Relaxed point defects in HgBe4Te5 (I-4m2)

Each is one defect in a periodic cell, named by the atoms that it adds and removes. Nearby atoms may have rearranged, and its site needn't be the most stable one. Unless it was free, the lattice is the bulk crystal's, which may come from another functional.

One interstitial H atom (Be36HHg9Te45, charge +1), loosely relaxed in r2SCAN:
91
Lattice="12.2813 0 0 0 12.2813 0 6.1407 6.1407 14.8621" pbc="T T T"
Hg 4.132 4.068 0.043
Hg 8.12 4.061 0.042
Hg 8.136 12.249 0.012
Hg 4.108 12.253 0.014
H 12.265 3.512 1.571
Te 4.084 2.013 1.925
Te 8.178 2.008 1.925
Te 4.092 6.134 1.9
Te 8.164 6.13 1.899
Te 12.267 6.163 1.896
Te 4.086 10.205 1.906
Te 8.17 10.203 1.905
Te 12.269 10.291 1.903
Te 12.272 1.883 2.03
Be 2.064 6.101 3.248
Be 10.191 6.101 3.249
Be 2.092 1.994 3.343
Be 6.132 2.017 3.276
Be 10.172 1.99 3.343
Be 6.129 6.118 3.266
Be 2.053 10.21 3.256
Be 6.129 10.206 3.264
Be 10.205 10.209 3.256
Te 2.027 8.156 4.635
Te 10.226 8.156 4.637
Te 2.039 4.071 4.659
Te 6.129 4.071 4.653
Te 10.218 4.07 4.659
Te 6.128 8.164 4.655
Te 2.05 12.23 4.688
Te 10.208 12.228 4.689
Te 6.129 12.25 4.661
Be 4.091 4.074 6.049
Be 8.165 4.074 6.048
Be 12.268 4.078 6.043
Be 4.08 8.164 6.037
Be 8.173 8.163 6.039
Be 12.268 8.16 6.033
Be 8.158 12.25 6.066
Be 12.269 12.25 6.06
Be 4.099 12.251 6.066
Te 4.077 6.122 7.424
Te 8.173 6.12 7.427
Te 12.269 6.123 7.423
Te 4.08 10.203 7.434
Te 8.171 10.203 7.436
Te 12.266 10.2 7.425
Te 4.083 14.308 7.431
Te 8.17 14.309 7.429
Te 12.267 14.314 7.415
Be 6.124 6.12 8.809
Be 10.221 6.122 8.806
Be 14.313 6.12 8.808
Be 6.125 10.211 8.816
Be 10.222 10.213 8.81
Be 14.31 10.214 8.808
Be 6.126 14.314 8.819
Be 10.224 14.32 8.8
Be 14.308 14.32 8.8
Te 6.123 8.166 10.199
Te 10.225 8.168 10.198
Te 14.304 8.169 10.196
Te 6.121 12.26 10.201
Te 10.235 12.275 10.178
Te 14.294 12.274 10.177
Te 6.123 16.362 10.205
Te 10.221 16.361 10.194
Te 14.305 16.359 10.196
Be 8.164 8.162 11.568
Be 12.264 8.164 11.601
Be 16.361 8.161 11.567
Be 8.196 12.279 11.555
Be 12.264 12.266 11.594
Be 16.328 12.28 11.558
Be 8.175 16.362 11.584
Be 12.262 16.354 11.594
Be 16.352 16.362 11.585
Te 8.22 6.135 12.932
Te 12.262 6.118 12.947
Te 16.306 6.135 12.932
Te 8.279 10.227 12.901
Te 12.266 10.209 12.95
Te 16.251 10.225 12.899
Te 8.184 14.314 12.934
Te 12.264 14.308 12.943
Te 16.349 14.316 12.937
Hg 6.124 10.829 14.445
Hg 6.122 18.346 14.716
Hg 10.226 14.319 14.846
Hg 14.304 14.314 14.845
Hg 6.127 14.43 14.823

One interstitial H atom (Be36HHg9Te45, charge -1), loosely relaxed in r2SCAN:
91
Lattice="12.2813 0 0 0 12.2813 0 6.1407 6.1407 14.8621" pbc="T T T"
Hg 0.02 4.143 0.007
Hg 8.202 4.118 0.016
Hg 0.159 8.342 0.028
Hg 0.096 12.182 0.065
Te 8.046 10.245 1.827
Te 4.121 2.052 1.903
Te 8.223 2.06 1.918
Te 12.324 2.076 1.88
Te 4.108 6.134 1.906
Te 8.202 6.157 1.924
Te 12.295 6.181 1.9
Te 3.996 10.206 1.85
Te 12.186 10.231 1.961
Be 10.286 2.115 3.237
Be 1.978 10.235 3.204
Be 6.015 10.219 3.172
Be 2.066 2.061 3.256
Be 6.168 2.052 3.257
Be 2.048 6.141 3.251
Be 6.146 6.134 3.273
Be 10.258 6.151 3.263
Be 9.47 10.304 3.799
Te 2.045 8.192 4.646
H 8.322 10.37 4.637
Te 2.077 12.284 4.644
Te 6.097 12.254 4.587
Te 2.071 4.102 4.657
Te 6.165 4.089 4.667
Te 10.255 4.121 4.668
Te 10.212 8.146 4.718
Te 6.134 8.181 4.653
Te 10.359 12.399 4.652
Be 8.255 11.518 5.485
Be 4.115 4.094 6.047
Be 12.306 4.101 6.046
Be 4.094 8.183 6.033
Be 12.291 8.195 6.048
Be 4.113 12.285 6.04
Be 8.206 4.052 6.104
Be 8.178 8.097 6.121
Be 12.346 12.301 6.063
Te 4.102 6.144 7.438
Te 12.299 6.149 7.442
Te 4.105 10.232 7.427
Te 12.308 10.243 7.434
Te 4.119 14.333 7.435
Te 8.196 14.322 7.433
Te 12.309 14.346 7.448
Te 8.182 6.091 7.477
Te 8.205 10.142 7.488
Be 6.14 6.132 8.845
Be 10.248 6.138 8.833
Be 14.344 6.142 8.831
Be 6.143 10.239 8.824
Be 10.264 10.235 8.827
Be 14.352 10.242 8.827
Be 14.356 14.35 8.824
Be 6.203 14.363 8.804
Be 10.204 14.357 8.794
Te 6.142 8.194 10.217
Te 10.256 8.192 10.217
Te 14.347 8.193 10.218
Te 6.152 12.29 10.193
Te 10.252 12.291 10.191
Te 14.352 12.294 10.21
Te 6.14 16.383 10.233
Te 10.261 16.383 10.22
Te 14.355 16.387 10.233
Be 8.196 8.197 11.602
Be 12.296 8.195 11.614
Be 16.389 8.196 11.627
Be 8.202 12.273 11.571
Be 12.292 12.29 11.593
Be 16.401 12.294 11.608
Be 8.208 16.39 11.596
Be 12.297 16.384 11.612
Be 16.392 16.386 11.641
Te 8.208 6.154 12.945
Te 8.2 10.245 12.943
Te 8.234 14.318 12.906
Te 12.33 14.326 12.95
Te 12.308 6.154 12.958
Te 16.436 6.158 12.98
Te 12.3 10.248 12.958
Te 16.388 10.25 12.967
Te 16.453 14.328 12.973
Hg 14.385 6.183 14.843
Hg 10.273 14.297 14.825
Hg 14.424 14.313 14.845
Hg 10.254 6.145 14.857
Hg 10.239 10.235 14.856

One interstitial H atom (Be36HHg9Te45, atomic moments summing to 0.6 μB), loosely relaxed in r2SCAN:
91
Lattice="12.2813 0 0 0 12.2813 0 6.1407 6.1407 14.8621" pbc="T T T"
Hg 12.266 8.123 0.022
Hg 4.087 12.267 0.01
Hg 8.167 12.269 0.01
H 12.247 3.209 1.094
Te 4.077 2.037 1.913
Te 8.184 2.039 1.911
Te 4.081 6.13 1.904
Te 8.178 6.132 1.9
Te 4.081 10.214 1.906
Te 8.175 10.215 1.904
Te 12.269 10.212 1.901
Te 12.275 6.128 1.985
Te 12.271 1.749 2.17
Be 6.131 2.032 3.257
Be 2.052 6.137 3.274
Be 6.13 6.126 3.25
Be 10.21 6.135 3.268
Be 2.039 10.212 3.26
Be 6.129 10.216 3.256
Be 10.218 10.209 3.258
Be 2.098 2.002 3.353
Be 10.161 1.998 3.353
Te 2.047 4.085 4.666
Te 6.128 4.081 4.65
Te 10.208 4.084 4.663
Te 2.046 8.178 4.667
Te 6.129 8.172 4.656
Te 10.211 8.173 4.663
Te 2.066 12.231 4.707
Te 10.191 12.228 4.704
Te 6.129 12.262 4.657
Be 4.09 4.084 6.048
Be 8.166 4.083 6.047
Be 12.267 4.086 6.028
Be 12.268 8.173 6.036
Be 4.089 8.179 6.053
Be 8.168 8.177 6.052
Be 4.107 12.253 6.076
Be 8.151 12.253 6.074
Be 12.268 12.259 6.056
Te 4.082 6.128 7.43
Te 8.169 6.127 7.43
Te 12.268 6.124 7.415
Te 12.266 10.212 7.429
Te 4.085 14.32 7.431
Te 8.169 14.32 7.429
Te 12.265 14.33 7.405
Te 4.09 10.213 7.452
Te 8.161 10.213 7.45
Be 6.125 6.129 8.816
Be 10.225 6.124 8.803
Be 14.307 6.124 8.805
Be 6.125 10.221 8.836
Be 10.222 10.222 8.814
Be 14.309 10.224 8.814
Be 6.127 14.328 8.816
Be 10.228 14.332 8.795
Be 14.302 14.336 8.792
Te 6.123 8.169 10.204
Te 10.23 8.165 10.189
Te 14.294 8.167 10.187
Te 6.123 12.285 10.195
Te 10.239 12.291 10.169
Te 14.286 12.297 10.165
Te 6.125 16.371 10.209
Te 10.221 16.367 10.2
Te 14.307 16.368 10.203
Be 8.201 12.311 11.547
Be 16.322 12.313 11.542
Be 8.182 8.175 11.566
Be 12.262 8.176 11.607
Be 16.342 8.174 11.56
Be 12.263 12.271 11.596
Be 8.174 16.373 11.602
Be 12.262 16.362 11.604
Be 16.355 16.373 11.602
Te 8.269 10.256 12.827
Te 16.259 10.256 12.817
Te 8.193 6.15 12.943
Te 16.338 6.151 12.94
Te 8.164 14.325 12.948
Te 16.367 14.325 12.947
Te 12.266 6.128 12.958
Te 12.265 10.222 12.957
Te 12.265 14.313 12.952
Hg 6.119 10.527 14.547
Hg 14.32 14.316 14.848
Hg 6.124 18.375 14.807
Hg 10.199 10.228 14.86
Hg 14.336 10.23 14.855
Hg 10.213 14.313 14.851
